Relaxed crystal structures

TiVO4 (C2/m), relaxed in r2SCAN:
{"group": "C2/m", "cell": {"a": 9.081, "b": 5.942, "c": 4.552, "beta": 90.9}, "sites": [["V", "4i", 0.2363, 0, 0.5258], ["Ti", "4g", 0, 0.2645, 0], ["O", "4i", 0.1021, 0, 0.8019], ["O", "4i", 0.4037, 0, 0.1975], ["O", "8j", 0.1529, 0.2447, 0.3054]]}
